Relaxed structures: R-3m LiCoO2(10-14) on P-3m1 MgBr2(0001)

5 cells of LiCoO2(10-14) on 6 of MgBr2(0001), with [04-4-1] along [11-20]; the film is strained by −0.1% and −3.9% in the plane and +1.7% along its normal. The learned potential PET-MAD placed the film on the substrate, for up to three pairs of terminations. DFT then relaxed up to 6 Å on each side of the interface, with the rest of the substrate held and the rest of the film rigid, and the same atoms of each slab alone.

The interface (36 Br, 45 Co, 45 Li, 18 Mg and 90 O atoms), relaxed in r2SCAN+rVV10:
234
Lattice="-7.6472 0 0 1.9118 -9.9341 0 0 0 48" pbc="T T F"
Br -3.821 -8.829 6.541
Br 0.002 -8.829 6.541
Br -5.733 -5.518 6.541
Br -1.91 -5.518 6.541
Br -3.822 -2.206 6.541
Br 0.002 -2.206 6.541
Mg -1.912 -9.932 8.044
Mg 1.912 -9.932 8.044
Mg -3.823 -6.62 8.044
Mg 0 -6.62 8.044
Mg -5.735 -3.309 8.044
Mg -1.912 -3.309 8.044
Br -5.733 -7.725 9.539
Br -1.909 -7.725 9.539
Br -3.821 -4.414 9.539
Br 0.002 -4.414 9.539
Br -5.733 -1.103 9.539
Br -1.909 -1.103 9.539
Br -3.824 -8.83 12.799
Br 0 -8.83 12.799
Br -5.735 -5.519 12.799
Br -1.912 -5.519 12.799
Br -3.824 -2.208 12.799
Br 0 -2.208 12.799
Mg -3.824 -6.623 14.296
Mg 0 -6.623 14.296
Mg -5.735 -3.311 14.296
Mg -1.912 -3.311 14.296
Mg -3.824 0 14.296
Mg 0 0 14.296
Br -5.735 -7.726 15.793
Br -1.912 -7.726 15.793
Br -3.824 -4.415 15.793
Br 0 -4.415 15.793
Br -5.735 -1.104 15.793
Br -1.912 -1.104 15.793
Br -3.812 -8.837 19.018
Br -0.012 -8.829 19.01
Br -5.728 -5.5 19.005
Br -1.917 -5.499 19.028
Br -3.814 -2.203 19.037
Br -0.007 -2.199 19.011
Mg -1.908 -9.931 20.532
Mg 1.909 -9.931 20.502
Mg -3.824 -6.614 20.508
Mg 0.002 -6.611 20.502
Mg -5.74 -3.304 20.516
Mg -1.905 -3.294 20.547
Br -5.735 -7.715 21.971
Br -1.911 -7.713 22.02
Br 0.008 -4.401 22.012
Br -5.743 -1.121 22.026
Br -1.901 -1.086 22.039
Br -3.83 -4.398 22.051
O -3.83 -9.844 25.106
Li -1.897 -9.786 25.127
O -5.74 -7.868 25.14
Li -3.807 -7.804 25.141
O -0.007 -5.894 25.081
Li -5.72 -5.819 25.131
O -1.917 -3.905 25.065
Li 0.015 -3.826 25.091
O -3.831 -1.913 25.059
Li -1.897 -1.839 25.085
Co -5.667 -9.723 25.217
Co 0.068 -7.742 25.219
Co -1.844 -5.759 25.2
Co -3.761 -3.776 25.169
O -5.664 -3.702 25.237
Co -5.67 -1.778 25.176
O 0.074 -1.71 25.247
O 0.076 -9.66 25.267
O -1.835 -7.679 25.277
O -3.747 -5.697 25.253
O -1.91 -5.841 27.043
O -3.82 -3.852 27.019
O -5.733 -1.869 27.023
O -5.736 -9.823 27.054
Li -3.761 -9.696 27.12
O 0.001 -7.832 27.059
Li -5.675 -7.704 27.137
Li 0.06 -5.714 27.118
Li -1.852 -3.729 27.096
Li -3.762 -1.752 27.094
Co 0.043 -9.723 27.177
Co -1.867 -7.733 27.179
Co -3.779 -5.745 27.164
Co -5.691 -3.758 27.154
Co 0.043 -1.776 27.162
O -1.83 -9.631 27.3
O -3.74 -7.641 27.301
O -5.653 -5.654 27.291
O 0.082 -3.673 27.289
O -1.831 -1.686 27.295
O 0.016 -9.771 29.101
O -1.895 -7.782 29.105
O -3.807 -5.791 29.094
O -5.717 -3.806 29.085
O 0.018 -1.823 29.09
Li -5.691 -9.688 29.229
Co -1.865 -9.686 29.203
Co -3.776 -7.696 29.202
Li 0.043 -7.697 29.231
Co -5.688 -5.709 29.197
Li -1.868 -5.709 29.228
Li -3.779 -3.724 29.223
Co 0.048 -3.725 29.196
Li -5.69 -1.74 29.224
Co -1.865 -1.74 29.199
O -3.747 -9.599 29.308
O -5.658 -7.611 29.307
O 0.078 -5.626 29.307
O -1.834 -3.641 29.307
O -3.746 -1.654 29.308
O -1.897 -9.741 31.117
O -3.809 -7.754 31.117
O -5.721 -5.767 31.117
O 0.015 -3.78 31.117
O -1.897 -1.793 31.117
Co -3.776 -9.655 31.222
Li 0.048 -9.656 31.224
Co -5.688 -7.669 31.222
Li -1.864 -7.669 31.224
Li -3.776 -5.682 31.224
Co 0.048 -5.682 31.222
Li -5.688 -3.696 31.224
Co -1.864 -3.695 31.222
Co -3.776 -1.708 31.222
Li 0.048 -1.709 31.224
O -5.655 -9.57 31.325
O 0.081 -7.583 31.325
O -1.831 -5.596 31.325
O -3.743 -3.61 31.325
O -5.655 -1.623 31.325
O -3.797 -9.728 33.139
O -5.709 -7.742 33.139
O 0.026 -5.755 33.139
O -1.885 -3.768 33.139
O -3.797 -1.781 33.139
Co -5.676 -9.643 33.243
Li -1.853 -9.644 33.246
Li -3.764 -7.657 33.246
Co 0.06 -7.656 33.243
Li -5.676 -5.67 33.246
Co -1.852 -5.67 33.243
Co -3.764 -3.683 33.243
Li 0.059 -3.683 33.246
Co -5.676 -1.696 33.243
Li -1.853 -1.696 33.246
O 0.092 -9.558 33.347
O -1.819 -7.571 33.347
O -3.731 -5.584 33.347
O -5.643 -3.597 33.347
O 0.092 -1.61 33.347
O -5.697 -9.716 35.16
O 0.038 -7.729 35.16
O -1.874 -5.742 35.16
O -3.785 -3.756 35.16
O -5.697 -1.769 35.16
Li -3.752 -9.632 35.267
Co 0.071 -9.631 35.264
Li -5.664 -7.645 35.267
Co -1.84 -7.644 35.264
Co -3.752 -5.657 35.264
Li 0.071 -5.658 35.267
Co -5.664 -3.67 35.264
Li -1.841 -3.671 35.267
Li -3.752 -1.684 35.267
Co 0.071 -1.684 35.264
O -1.808 -9.545 35.368
O -3.72 -7.559 35.368
O -5.631 -5.572 35.368
O 0.104 -3.585 35.368
O -1.808 -1.598 35.368
O 0.05 -9.704 37.182
O -1.862 -7.717 37.182
O -3.773 -5.73 37.182
O -5.685 -3.743 37.182
O 0.05 -1.757 37.182
Li -5.653 -9.619 37.289
Co -1.829 -9.619 37.286
Co -3.74 -7.632 37.286
Li 0.083 -7.632 37.289
Co -5.652 -5.645 37.286
Li -1.829 -5.646 37.289
Li -3.741 -3.659 37.289
Co 0.083 -3.658 37.286
Li -5.653 -1.672 37.289
Co -1.829 -1.671 37.286
O -3.708 -9.533 37.39
O -5.62 -7.546 37.39
O 0.116 -5.559 37.39
O -1.796 -3.573 37.39
O -3.708 -1.586 37.39
O -1.859 -9.672 39.195
O -3.771 -7.685 39.195
O -5.682 -5.698 39.195
O 0.053 -3.711 39.195
O -1.859 -1.724 39.195
Co -3.73 -9.578 39.321
Co -5.642 -7.592 39.321
Co 0.093 -5.605 39.321
Co -1.818 -3.618 39.321
Co -3.73 -1.631 39.321
Li 0.066 -9.617 39.38
Li -1.846 -7.63 39.38
Li -3.757 -5.643 39.38
Li -5.669 -3.656 39.38
Li 0.066 -1.67 39.38
O -5.603 -9.483 39.462
O 0.133 -7.497 39.462
O -1.779 -5.51 39.462
O -3.691 -3.523 39.462
O -5.603 -1.536 39.462
O -3.758 -9.633 41.249
O -5.67 -7.646 41.249
O 0.065 -5.659 41.249
O -1.847 -3.672 41.249
O -3.758 -1.685 41.249
Co -5.661 -9.568 41.292
Co 0.075 -7.581 41.292
Co -1.837 -5.594 41.292
Co -3.749 -3.607 41.292
Co -5.661 -1.62 41.292
Li -1.787 -9.515 41.437
O 0.147 -9.436 41.428
Li -3.699 -7.528 41.437
O -1.765 -7.449 41.428
Li -5.61 -5.541 41.437
O -3.677 -5.463 41.428
Li 0.125 -3.554 41.437
O -5.588 -3.476 41.428
Li -1.787 -1.567 41.437
O 0.147 -1.489 41.428

The strained slab of R-3m LiCoO2(10-14) alone (45 Co, 45 Li and 90 O atoms), relaxed in r2SCAN+rVV10:
180
Lattice="-7.6472 0 0 1.9118 -9.9341 0 0 0 30.24" pbc="T T F"
O -3.821 -9.851 6.946
O -5.732 -7.864 6.946
O 0.003 -5.877 6.947
O -1.909 -3.89 6.947
O -3.821 -1.903 6.946
Li -1.884 -9.776 6.975
Li -3.796 -7.789 6.975
Li -5.707 -5.802 6.975
Li 0.028 -3.816 6.975
Li -1.884 -1.829 6.974
Co -5.655 -9.717 7.077
O 0.089 -9.651 7.129
O -1.823 -7.664 7.129
Co 0.08 -7.73 7.077
O -3.735 -5.677 7.129
Co -1.832 -5.743 7.077
Co -3.744 -3.757 7.077
O -5.647 -3.69 7.129
Co -5.655 -1.77 7.077
O 0.089 -1.703 7.129
O -5.721 -9.806 8.917
O 0.014 -7.819 8.917
O -1.898 -5.832 8.917
O -3.809 -3.846 8.917
O -5.721 -1.859 8.917
Li -3.75 -9.679 8.99
Co 0.056 -9.71 9.044
Li -5.662 -7.692 8.99
Co -1.856 -7.723 9.044
Co -3.768 -5.737 9.044
Li 0.073 -5.706 8.99
Co -5.68 -3.75 9.044
Li -1.838 -3.719 8.991
Co 0.056 -1.763 9.044
Li -3.75 -1.732 8.99
O -1.818 -9.62 9.17
O -3.73 -7.633 9.17
O -5.642 -5.646 9.17
O 0.094 -3.66 9.17
O -1.818 -1.673 9.17
O 0.03 -9.756 10.969
O -1.882 -7.769 10.969
O -3.793 -5.783 10.969
O -5.705 -3.796 10.969
O 0.03 -1.809 10.969
Li -5.677 -9.673 11.108
Co -1.851 -9.673 11.077
Co -3.763 -7.686 11.077
Li 0.058 -7.686 11.108
Co -5.675 -5.699 11.077
Li -1.854 -5.7 11.108
Li -3.766 -3.713 11.108
Co 0.06 -3.712 11.077
Li -5.678 -1.726 11.108
Co -1.851 -1.726 11.077
O -3.732 -9.587 11.185
O -5.644 -7.6 11.185
O 0.091 -5.614 11.185
O -1.821 -3.627 11.185
O -3.732 -1.64 11.185
O -1.882 -9.726 12.995
O -3.794 -7.739 12.995
O -5.705 -5.753 12.995
O 0.03 -3.766 12.995
O -1.882 -1.779 12.995
Co -3.761 -9.641 13.1
Li 0.063 -9.642 13.102
Co -5.672 -7.654 13.1
Li -1.849 -7.655 13.102
Li -3.761 -5.668 13.102
Co 0.063 -5.668 13.1
Li -5.673 -3.681 13.102
Co -1.849 -3.681 13.1
Co -3.761 -1.694 13.1
Li 0.063 -1.695 13.102
O -5.64 -9.556 13.204
O 0.096 -7.569 13.204
O -1.816 -5.582 13.204
O -3.728 -3.595 13.204
O -5.64 -1.608 13.204
O -3.782 -9.714 15.017
O -5.694 -7.727 15.017
O 0.042 -5.74 15.017
O -1.87 -3.753 15.017
O -3.782 -1.767 15.017
Co -5.66 -9.629 15.121
Li -1.837 -9.63 15.124
Li -3.749 -7.643 15.124
Co 0.075 -7.642 15.121
Li -5.661 -5.656 15.124
Co -1.837 -5.655 15.121
Co -3.749 -3.668 15.121
Li 0.075 -3.669 15.124
Co -5.66 -1.682 15.121
Li -1.837 -1.682 15.124
O 0.108 -9.543 15.225
O -1.804 -7.557 15.225
O -3.716 -5.57 15.225
O -5.628 -3.583 15.225
O 0.108 -1.596 15.225
O -5.682 -9.702 17.038
O 0.054 -7.715 17.038
O -1.858 -5.728 17.038
O -3.77 -3.741 17.038
O -5.682 -1.754 17.038
Li -3.737 -9.617 17.145
Co 0.087 -9.617 17.143
Li -5.649 -7.63 17.145
Co -1.825 -7.63 17.143
Co -3.737 -5.643 17.143
Li 0.087 -5.644 17.145
Co -5.649 -3.656 17.143
Li -1.825 -3.657 17.145
Li -3.737 -1.67 17.145
Co 0.087 -1.669 17.143
O -1.792 -9.531 17.246
O -3.704 -7.544 17.246
O -5.616 -5.558 17.246
O 0.119 -3.571 17.246
O -1.792 -1.584 17.246
O 0.065 -9.69 19.06
O -1.846 -7.703 19.06
O -3.758 -5.716 19.06
O -5.67 -3.729 19.06
O 0.065 -1.742 19.06
Li -5.637 -9.605 19.167
Co -1.813 -9.604 19.164
Co -3.725 -7.618 19.164
Li 0.098 -7.618 19.167
Co -5.637 -5.631 19.164
Li -1.814 -5.631 19.167
Li -3.725 -3.645 19.167
Co 0.098 -3.644 19.164
Li -5.637 -1.658 19.167
Co -1.813 -1.657 19.164
O -3.692 -9.519 19.268
O -5.604 -7.532 19.268
O 0.131 -5.545 19.268
O -1.78 -3.558 19.268
O -3.692 -1.572 19.268
O -1.844 -9.657 21.073
O -3.755 -7.67 21.073
O -5.667 -5.684 21.073
O 0.068 -3.697 21.073
O -1.844 -1.71 21.073
Co -3.715 -9.564 21.199
Co -5.627 -7.577 21.199
Co 0.109 -5.59 21.199
Co -1.803 -3.604 21.199
Co -3.715 -1.617 21.199
Li 0.082 -9.603 21.258
O -5.587 -9.469 21.34
Li -1.83 -7.616 21.258
O 0.148 -7.482 21.34
Li -3.742 -5.629 21.258
O -1.764 -5.495 21.34
Li -5.654 -3.642 21.258
O -3.676 -3.509 21.34
Li 0.081 -1.655 21.258
O -5.587 -1.522 21.34
O -3.743 -9.618 23.127
O -5.655 -7.631 23.127
O 0.08 -5.645 23.127
O -1.831 -3.658 23.127
O -3.743 -1.671 23.127
Co -5.646 -9.553 23.17
Co 0.09 -7.566 23.17
Co -1.822 -5.58 23.17
Co -3.734 -3.593 23.17
Co -5.646 -1.606 23.17
Li -1.771 -9.501 23.315
O 0.162 -9.422 23.306
Li -3.683 -7.514 23.315
O -1.749 -7.435 23.306
Li -5.595 -5.527 23.315
O -3.661 -5.448 23.306
O -5.573 -3.462 23.306
Li 0.14 -3.54 23.315
Li -1.771 -1.553 23.315
O 0.162 -1.475 23.306
